Relaxed surfaces of Gd2WO6 (P212121)

Miller indices refer to the conventional cell with roughly a = 5.3 Å, b = 9.2 Å, c = 10.0 Å. A slab's termination, or an adsorbate's site, needn't be the most stable one. Unless it was free, the lattice is the bulk crystal's, which may come from another functional.

A (120) slab (24 Gd, 72 O and 12 W atoms), relaxed in r2SCAN+rVV10:
108
Lattice="9.9757 0 0 0 13.9328 0 0 0 25.8612" pbc="T T F"
O 0.444 9.058 7.691
O 2.211 0.576 7.755
O 9.635 12.379 8.267
O 2.653 6.444 8.446
O 3.541 2.92 8.529
O 0.135 6.456 8.601
W 1.393 7.894 8.649
O 2.981 8.978 8.632
O 4.487 13.428 8.628
O 7.333 3.184 8.668
O 5.632 9.749 8.782
W 3.459 1.114 8.915
O 0.068 2.582 8.871
Gd 3.766 11.117 8.9
Gd 0.327 0.197 9.138
Gd 1.315 4.525 9.089
O 6.456 6.055 9.169
Gd 4.692 7.397 9.236
Gd 9.625 10.635 9.374
Gd 5.439 3.838 9.753
O 8.149 0.906 9.924
W 8.508 2.783 9.975
O 7.945 8.916 10.012
O 1.867 11.548 10.007
O 7.547 11.508 10.046
Gd 8.294 6.569 10.133
Gd 6.288 13.501 10.133
O 4.983 1.472 10.175
O 2.365 0.968 10.331
O 9.335 4.555 10.337
O 0.924 8.358 10.302
W 6.512 9.979 10.428
O 4.292 5.623 10.57
O 5.022 11.469 10.621
O 5.242 8.636 11.038
O 7.108 3.404 11.191
O 2.01 4.495 11.159
O 0.298 13.175 11.216
O 9.58 2.306 11.615
O 0.078 10.468 11.776
W 1.509 11.834 11.87
O 4.354 3.448 12.014
W 3.462 5.216 12.234
O 7.277 7.062 12.196
Gd 3.688 1.237 12.289
O 3.15 7.071 12.322
O 6.732 10.27 12.346
O 2.619 10.389 12.337
O 5.64 13.699 12.261
O 9.896 6.508 12.393
O 2.898 12.958 12.375
Gd 1.323 8.454 12.562
Gd 0.286 4.16 12.659
Gd 4.654 11.411 12.892
Gd 9.641 0.562 12.968
Gd 5.274 7.813 13.201
Gd 6.31 3.519 13.297
O 7.606 1.585 13.523
O 1.743 1.704 13.514
O 8.138 4.902 13.537
O 4.908 5.466 13.467
O 7.886 12.948 13.485
W 8.45 6.758 13.625
Gd 8.676 10.736 13.571
O 0.652 12.208 13.599
O 2.289 4.912 13.663
O 9.342 8.525 13.846
W 6.496 0.14 13.991
O 5.066 1.506 14.084
O 4.592 9.667 14.245
O 5.286 12.731 14.644
O 6.998 7.478 14.701
O 2.12 8.569 14.668
O 0.254 3.337 14.822
O 0.034 0.505 15.24
O 9.28 6.35 15.289
W 1.524 1.995 15.432
O 4.347 7.419 15.523
O 7.353 11.005 15.529
O 5.911 3.616 15.558
Gd 3.306 5.404 15.727
O 9.971 10.502 15.685
Gd 1.3 12.406 15.727
O 2.559 0.466 15.814
O 2.957 3.058 15.848
O 6.855 0.425 15.853
W 3.52 9.19 15.885
O 3.161 11.067 15.935
Gd 0.452 8.135 16.107
Gd 4.637 1.339 16.486
Gd 9.68 4.577 16.624
O 1.468 5.919 16.691
Gd 5.315 11.777 16.722
Gd 6.302 7.448 16.77
W 8.446 10.859 16.945
Gd 8.753 0.857 16.96
O 5.055 9.391 16.989
O 0.644 2.225 17.078
O 7.969 2.996 17.228
W 6.38 4.08 17.211
O 2.345 8.79 17.192
O 9.475 12.479 17.232
O 5.123 5.518 17.259
O 8.529 9.054 17.33
O 7.641 5.53 17.414
O 4.647 13.527 17.593
O 7.199 11.397 18.106
O 5.432 2.916 18.169

A (120) slab (24 Gd, 72 O and 12 W atoms), relaxed in r2SCAN+rVV10 with the first 40 atoms held:
108
Lattice="9.9757 0 0 0 13.9328 0 0 0 25.6028" pbc="T T F"
O 2.071 4.585 11.008
O 5.258 8.758 11.019
O 7.059 3.402 11.148
O 0.27 13.162 11.137
O 9.705 2.377 11.525
O 0.08 10.417 11.695
W 1.515 11.817 11.765
O 4.321 3.424 11.933
Gd 3.701 1.191 12.037
O 7.351 7.044 12.049
W 3.473 5.183 12.053
O 3.191 7.061 12.071
O 5.654 13.717 12.115
O 9.896 6.519 12.175
O 2.625 10.368 12.233
O 6.785 10.392 12.246
O 2.916 12.937 12.206
Gd 1.287 8.423 12.267
Gd 0.348 4.277 12.575
Gd 4.64 11.431 12.738
Gd 9.627 0.543 12.865
Gd 5.336 7.697 13.028
Gd 6.275 3.551 13.336
O 1.797 1.581 13.356
O 7.612 1.605 13.37
O 4.908 5.455 13.428
O 7.904 12.969 13.397
O 8.179 4.912 13.532
W 8.46 6.79 13.55
O 0.666 12.189 13.488
O 2.363 4.929 13.554
Gd 8.689 10.783 13.566
O 9.309 8.549 13.669
W 6.503 0.156 13.838
O 5.068 1.556 13.908
O 4.718 9.596 14.078
O 2.071 8.571 14.454
O 5.258 12.744 14.466
O 0.27 3.215 14.584
O 7.059 7.388 14.595
O 0.556 9.008 7.432
O 2.163 0.607 7.573
O 9.663 12.383 8.154
O 3.533 2.919 8.37
O 0.184 6.401 8.379
O 2.717 6.433 8.361
O 4.483 13.447 8.431
W 1.423 7.86 8.466
O 7.375 3.185 8.617
O 2.978 8.974 8.625
W 3.44 1.103 8.706
O 5.631 9.763 8.716
O 0.055 2.575 8.793
Gd 3.777 11.107 8.793
Gd 1.291 4.49 8.918
O 6.537 6.171 9.026
Gd 0.304 0.211 9.054
Gd 4.748 7.434 9.205
Gd 9.641 10.632 9.252
Gd 5.478 3.803 9.629
O 8.174 0.926 9.932
O 7.95 8.972 9.919
O 1.856 11.529 9.901
O 7.568 11.563 9.89
O 4.966 1.477 10.008
W 8.521 2.819 9.976
Gd 8.382 6.637 9.998
Gd 6.305 13.535 9.98
O 2.367 0.921 10.141
O 0.764 8.339 10.065
O 9.351 4.58 10.23
W 6.546 10.051 10.358
O 4.489 5.608 10.507
O 5.04 11.543 10.488
O 0.052 0.431 15.115
O 9.477 6.365 15.096
W 1.558 1.923 15.245
O 4.364 7.393 15.372
O 5.752 3.634 15.538
O 7.355 11.052 15.461
Gd 3.394 5.337 15.605
W 3.533 9.155 15.627
O 9.954 10.496 15.595
Gd 1.318 12.371 15.622
O 2.58 0.411 15.713
O 6.843 0.444 15.702
O 2.963 3.002 15.684
O 3.186 11.047 15.67
Gd 0.49 8.17 15.974
Gd 4.654 1.341 16.351
Gd 9.735 4.539 16.398
Gd 5.292 11.762 16.548
O 1.549 5.802 16.577
Gd 6.279 7.483 16.685
Gd 8.765 0.866 16.81
O 5.043 9.398 16.81
O 0.643 2.21 16.887
W 8.427 10.87 16.897
O 7.966 2.999 16.978
O 2.387 8.788 16.986
W 6.411 4.114 17.137
O 7.705 5.541 17.242
O 5.171 5.572 17.224
O 8.521 9.054 17.233
O 9.471 12.459 17.171
O 4.675 13.523 17.449
O 7.151 11.366 18.029
O 5.543 2.964 18.17

A (102) slab (24 Gd, 72 O and 12 W atoms), relaxed in r2SCAN+rVV10 with the first 42 atoms held:
108
Lattice="9.1139 0 0 0 14.5111 0 0 0 26.3862" pbc="T T F"
Gd 8.166 4.795 11.044
O 8.094 13.521 11.049
O 1.396 12.667 11.312
O 5.953 4.478 11.452
O 3.537 3.623 11.715
Gd 3.609 12.349 11.72
O 5.576 10.692 11.892
O 5.818 7.749 11.981
W 4.516 9.085 12.244
O 0.822 4.048 12.341
O 8.674 8.197 12.318
O 3.296 0.047 12.404
Gd 1.998 2.019 12.379
Gd 2.559 5.701 12.437
O 8.292 11.293 12.351
O 5.812 1.082 12.563
W 0.041 13.082 12.633
O 3.161 10.382 12.731
O 0.44 0.359 12.87
O 3.302 7.851 13.024
Gd 0.948 9.957 13.026
Gd 5.504 3.361 13.361
O 7.859 5.466 13.362
O 4.997 12.959 13.516
O 7.718 2.936 13.655
W 4.597 0.236 13.753
O 1.255 12.235 13.823
Gd 7.116 7.616 13.949
O 3.735 2.025 14.036
O 5.379 9.27 14.046
Gd 6.555 11.299 14.007
O 7.853 13.271 13.982
W 9.073 4.232 14.142
O 4.117 5.12 14.068
O 1.261 5.569 14.405
O 1.019 2.626 14.494
Gd 8.166 0.968 14.666
O 8.094 9.695 14.671
O 1.396 8.84 14.935
O 5.953 0.651 15.074
Gd 3.609 8.523 15.342
O 3.537 14.308 15.337
O 4.917 12.115 7.25
O 1.243 2.149 7.56
O 2.711 14.037 8.16
Gd 3.366 1.745 8.344
O 5.149 0.236 8.368
O 3.47 7.646 8.366
W 4.295 13.069 8.535
O 8.409 0.732 8.738
O 3.2 3.952 8.832
O 0.711 7.953 8.782
Gd 2.041 6.026 8.93
O 8.801 11.691 8.872
O 5.658 5.098 8.955
Gd 2.403 9.492 9
W 0.294 2.294 9.1
O 0.275 4.145 9.077
Gd 0.738 13.371 9.285
O 3.145 11.795 9.408
Gd 5.423 7.315 9.661
O 5.019 2.373 9.826
O 7.465 9.154 9.927
O 7.635 6.683 10.032
O 1.704 1.632 10.083
W 4.63 4.18 10.119
O 5.366 12.951 10.138
Gd 6.599 0.718 10.265
Gd 7.229 11.369 10.327
W 8.863 8.067 10.441
O 4.096 9.085 10.445
O 8.036 2.493 10.482
O 3.748 5.949 10.501
O 1.118 9.442 10.779
O 0.956 6.421 10.867
O 5.513 6.896 15.52
O 5.675 3.875 15.607
O 8.653 4.233 15.941
W 4.306 5.251 15.945
O 8.305 7.368 15.885
O 3.479 10.824 15.904
Gd 2.672 1.948 16.059
Gd 2.042 12.6 16.121
O 0.809 0.366 16.248
W 0.073 9.137 16.267
O 6.261 11.685 16.303
O 3.078 6.635 16.354
O 2.908 4.164 16.459
O 0.462 10.944 16.56
Gd 0.866 6.002 16.725
O 7.702 1.523 16.979
Gd 5.295 14.458 17.101
O 4.832 9.173 17.309
W 4.851 11.023 17.287
Gd 6.96 3.825 17.386
O 1.101 8.219 17.431
O 4.244 1.627 17.515
Gd 6.598 7.292 17.456
O 5.268 5.364 17.604
O 7.757 9.366 17.554
O 3.852 12.585 17.649
W 8.852 0.249 17.851
O 8.027 5.672 18.02
Gd 7.923 11.573 18.042
O 0.592 13.082 18.018
O 7.268 13.792 18.227
O 5.8 11.169 18.826
O 0.36 1.203 19.136

A (101) slab (24 Gd, 72 O and 12 W atoms), relaxed in r2SCAN+rVV10:
108
Lattice="9.1139 0 0 0 11.2818 0 0 0 29.2958" pbc="T T F"
O 0.807 9.403 7.773
O 7.738 4.057 8.296
O 7.372 10.79 8.27
O 1.215 3.615 8.397
Gd 7.589 1.726 8.482
Gd 1.936 7.688 8.663
O 5.682 6.934 8.757
O 0.501 0.598 8.877
O 3.219 5.838 9.015
Gd 5.711 9.25 9.001
O 4.251 11.021 8.951
O 0.347 6.201 9.212
W 8.981 10.14 9.157
Gd 3.139 3.642 9.455
W 9.047 4.407 9.484
O 7.754 8.69 9.456
O 5.721 1.853 9.73
O 3.755 8.246 9.879
W 4.677 6.407 10.157
O 1.049 8.88 10.249
O 8.403 2.602 10.252
O 5.025 4.605 10.448
O 3.109 1.751 10.549
W 4.55 0.486 10.565
O 1.492 4.026 10.922
O 5.805 10.364 10.909
O 8.007 4.989 10.998
Gd 8.249 7.239 11.019
O 8.711 10.852 10.984
Gd 0.926 1.398 11.169
O 5.999 7.135 11.334
Gd 6.579 3.21 11.595
O 3.559 6.488 11.809
O 3.329 10.879 11.765
Gd 2.626 8.683 11.94
O 5.406 1.286 12.218
O 0.923 7.065 12.395
Gd 7.183 10.919 12.712
O 8.126 1.829 12.788
O 7.898 8.699 12.937
Gd 2.038 5.126 12.962
O 1.436 1.097 13.348
O 5.814 4.327 13.449
Gd 5.553 6.704 13.523
O 3.349 3.257 13.643
O 4.203 8.624 13.6
Gd 3.694 0.948 13.739
O 1.32 9.158 13.846
O 7.791 6.396 13.916
O 0.498 3.704 14.031
W 0.033 7.798 14.041
W 0.058 1.951 14.417
O 5.604 10.762 14.42
O 3.751 5.68 14.546
O 8.308 0.168 14.75
W 4.615 3.897 14.879
O 1.047 6.368 14.876
O 5.055 2.144 15.265
W 4.59 9.332 15.255
O 5.877 7.972 15.45
O 3.234 10.734 15.38
Gd 8.251 4.9 15.557
O 7.906 2.591 15.653
O 8.76 8.506 15.696
O 1.257 1.521 15.847
Gd 0.996 10.426 15.772
O 5.993 4.751 15.948
Gd 6.595 0.722 16.334
O 3.341 8.431 16.359
O 3.569 4.019 16.508
Gd 2.627 6.211 16.584
O 5.48 10.065 16.901
O 0.849 4.562 17.077
Gd 7.183 8.447 17.355
O 7.886 6.251 17.531
O 8.116 10.642 17.487
Gd 2.022 2.638 17.701
O 1.442 9.995 17.962
Gd 5.483 4.45 18.127
O 3.45 0.859 18.298
O 4.154 6.277 18.312
Gd 3.692 9.891 18.277
O 6.049 1.822 18.374
O 1.248 6.765 18.387
O 7.666 4.097 18.747
W 9.107 5.362 18.731
O 0.468 1.243 18.848
O 3.846 3.246 19.044
O 5.606 8.25 19.047
W 0.12 10.723 19.139
O 8.312 8.884 19.416
O 1.164 3.995 19.566
W 4.49 1.441 19.811
Gd 7.696 2.206 19.841
O 3.197 8.44 19.84
W 4.425 6.99 20.139
O 4.904 10.928 20.084
O 7.776 0.01 20.281
O 8.808 6.109 20.345
Gd 1.154 7.88 20.295
O 5.058 5.25 20.418
O 1.125 10.196 20.539
Gd 6.493 9.442 20.633
Gd 3.032 4.122 20.813
O 5.772 2.233 20.899
O 3.181 1.791 21
O 2.815 6.34 21.026
O 5.363 7.727 21.523

A (001) slab (16 Gd, 48 O and 8 W atoms), relaxed in r2SCAN+rVV10:
72
Lattice="5.2692 0 0 0 9.1139 0 0 0 35.5927" pbc="T T F"
O 0.023 5.076 7.263
O 1.152 8.631 8.336
W 0.023 4.387 8.836
O 1.376 3.139 8.863
O 4.172 2.91 9.111
Gd 2.413 7.221 9.186
Gd 0.242 0.957 9.527
O 3.969 5.447 9.777
O 1.193 5.397 10.043
O 4.003 8.423 10.342
O 2.049 1.382 10.699
Gd 2.679 3.595 10.66
O 1.594 7.955 11.143
Gd 5.083 6.618 11.642
W 2.923 0.159 11.84
O 4.24 1.488 12.007
O 3.526 5.024 12.394
O 1.519 3.397 12.657
O 3.796 8.012 12.964
O 1.783 0.51 13.261
O 0.957 5.87 13.517
W 2.393 4.638 13.792
Gd 0.171 2.031 13.992
O 3.79 3.561 14.62
Gd 2.527 8.222 14.949
O 3.013 6.001 15.007
O 1.289 3.769 15.221
O 3.958 0.87 15.393
O 0.407 7.76 15.588
Gd 5.137 5.556 15.651
O 1.196 1.058 15.973
Gd 2.806 2.595 16.593
W 5.062 0.002 16.822
O 3.629 7.893 17.095
O 4.343 4.166 17.363
O 1.012 5.852 17.658
O 4.257 1.295 17.935
O 0.927 8.723 18.23
O 1.64 3.336 18.498
W 0.208 4.559 18.771
Gd 2.463 7.152 19
O 4.073 5.615 19.62
Gd 0.133 0.999 19.941
O 4.862 3.203 20.005
O 1.311 5.427 20.2
O 3.98 8.326 20.372
O 2.256 1.444 20.585
Gd 2.742 3.665 20.643
O 1.48 8.118 20.973
Gd 5.098 6.588 21.601
W 2.876 0.081 21.8
O 4.312 1.313 22.075
O 3.487 5.067 22.331
O 1.474 3.455 22.628
O 3.75 7.954 22.936
O 1.743 0.467 23.199
O 1.03 6.045 23.585
W 2.347 4.716 23.753
Gd 0.186 2.062 23.951
O 3.675 3.398 24.45
O 3.22 5.939 24.894
Gd 2.59 8.152 24.932
O 1.267 3.866 25.251
O 4.076 0.84 25.549
O 1.3 0.89 25.815
Gd 5.027 5.514 26.065
Gd 2.856 2.664 26.406
O 1.097 7.467 26.481
O 3.894 7.696 26.73
W 5.246 8.944 26.757
O 4.118 4.074 27.257
O 5.246 0.519 28.329

A (120) slab (40 Gd, 120 O and 20 W atoms), relaxed in r2SCAN+rVV10 with the first 72 atoms held:
180
Lattice="9.9757 0 0 0 13.9328 0 0 0 32.7548" pbc="T T F"
Gd 9.627 0.543 12.994
Gd 5.336 7.697 13.157
O 1.797 1.581 13.486
O 7.612 1.605 13.499
Gd 6.275 3.551 13.465
O 7.904 12.969 13.526
O 4.908 5.455 13.557
O 0.666 12.189 13.617
O 2.363 4.929 13.683
O 8.179 4.912 13.661
W 8.46 6.79 13.679
Gd 8.689 10.783 13.695
O 9.309 8.549 13.799
W 6.503 0.156 13.967
O 5.068 1.556 14.037
O 4.718 9.596 14.207
O 2.071 8.571 14.584
O 5.258 12.744 14.595
O 0.27 3.215 14.713
O 7.059 7.388 14.724
O 9.705 6.362 15.101
O 0.08 0.47 15.271
W 1.515 1.87 15.341
O 4.321 7.41 15.509
Gd 3.701 5.176 15.613
W 3.473 9.169 15.629
O 3.191 11.047 15.647
O 7.351 11.03 15.625
O 5.654 3.77 15.691
O 2.625 0.421 15.809
O 6.785 0.445 15.822
O 2.916 2.99 15.782
O 9.896 10.504 15.751
Gd 1.287 12.408 15.843
Gd 0.348 8.262 16.151
Gd 4.64 1.483 16.314
Gd 9.627 4.528 16.441
Gd 5.336 11.682 16.604
O 1.797 5.566 16.932
O 7.612 5.591 16.946
Gd 6.275 7.536 16.912
O 7.904 3.021 16.973
O 4.908 9.44 17.004
Gd 8.689 0.835 17.142
O 0.666 2.241 17.064
O 2.363 8.915 17.13
O 8.179 8.898 17.108
W 8.46 10.776 17.126
O 9.309 12.534 17.245
W 6.503 4.142 17.414
O 5.068 5.542 17.484
O 4.718 13.582 17.654
O 5.258 2.796 18.042
O 2.071 12.556 18.03
O 0.27 7.201 18.16
O 7.059 11.373 18.171
O 9.705 10.348 18.548
O 0.08 4.455 18.718
W 1.515 5.855 18.788
O 4.321 11.396 18.956
O 3.191 1.099 19.094
O 7.351 1.083 19.071
O 5.654 7.756 19.137
Gd 3.701 9.162 19.06
W 3.473 13.154 19.076
O 9.896 0.557 19.198
O 2.916 6.976 19.229
Gd 1.287 2.461 19.29
O 2.625 4.406 19.256
O 6.785 4.431 19.269
Gd 0.348 12.248 19.598
Gd 4.64 5.469 19.76
O 0.511 9.026 7.618
O 2.218 0.628 7.733
O 9.689 12.383 8.262
O 3.569 2.95 8.541
O 2.711 6.43 8.463
O 0.183 6.43 8.562
W 1.438 7.877 8.608
O 3.013 8.969 8.639
O 4.499 13.451 8.605
O 7.348 3.148 8.736
O 5.644 9.749 8.806
W 3.477 1.137 8.887
O 0.072 2.568 8.912
Gd 3.772 11.115 8.915
Gd 1.315 4.501 9.052
Gd 0.348 0.203 9.158
O 6.515 6.063 9.18
Gd 4.763 7.421 9.236
Gd 9.663 10.629 9.357
Gd 5.496 3.86 9.802
O 8.185 0.896 10.012
O 7.977 8.93 10.022
O 1.87 11.508 10.024
O 7.567 11.524 9.982
W 8.523 2.781 10.06
Gd 8.367 6.59 10.15
Gd 6.31 13.509 10.107
O 5 1.483 10.175
O 0.9 8.373 10.237
O 2.388 0.973 10.307
O 9.369 4.554 10.34
W 6.558 10.004 10.444
O 4.398 5.681 10.636
O 5.045 11.493 10.616
O 2.04 4.542 11.139
O 5.292 8.646 11.065
O 0.33 13.184 11.236
O 7.143 3.427 11.274
O 9.63 2.333 11.669
O 0.064 10.465 11.79
W 1.498 11.811 11.903
O 4.373 3.471 12.038
Gd 3.731 1.204 12.223
W 3.458 5.206 12.211
O 7.314 7.013 12.195
O 5.66 13.703 12.24
O 9.861 6.528 12.291
O 3.165 7.07 12.344
O 6.781 10.343 12.328
O 2.922 12.937 12.339
O 2.619 10.364 12.363
Gd 1.258 8.42 12.471
Gd 0.283 4.237 12.661
Gd 4.646 11.412 12.862
Gd 9.634 8.533 19.893
Gd 5.271 1.775 20.093
Gd 6.246 11.525 20.284
O 7.91 7.007 20.415
O 1.793 9.601 20.427
O 7.607 9.58 20.392
O 8.153 12.874 20.411
W 8.445 0.805 20.543
Gd 8.719 4.807 20.532
O 0.672 6.242 20.515
O 4.873 13.416 20.463
O 2.326 12.932 20.56
O 9.361 2.54 20.716
W 6.486 8.133 20.852
O 5.052 9.479 20.965
O 4.642 3.679 21.086
O 2.155 2.585 21.481
O 5.318 6.76 21.519
O 7.028 1.47 21.616
O 0.305 11.299 21.69
O 9.385 0.33 22.118
O 0.057 8.452 22.139
W 1.57 9.94 22.311
O 4.382 1.457 22.415
O 7.375 5.039 22.448
O 5.888 11.572 22.518
O 0.012 4.529 22.58
Gd 1.323 6.436 22.648
Gd 3.38 13.355 22.605
W 3.535 3.23 22.695
O 3.197 5.116 22.743
O 6.858 8.437 22.731
O 2.989 11.014 22.733
O 2.58 8.42 22.772
Gd 0.508 2.151 22.953
Gd 4.675 9.315 23.398
Gd 9.751 12.523 23.518
Gd 5.336 5.809 23.597
O 1.527 13.882 23.575
Gd 6.303 1.51 23.702
O 5.06 3.444 23.843
Gd 8.76 8.829 23.84
W 8.465 4.874 23.868
O 0.656 10.195 23.949
O 2.36 2.863 24.019
O 9.487 6.494 24.15
O 8 10.975 24.116
W 6.425 12.068 24.147
O 8.557 3.061 24.213
O 5.171 13.515 24.193
O 7.699 13.514 24.292
O 4.701 7.562 24.493
O 7.206 5.384 25.022
O 5.499 10.919 25.137
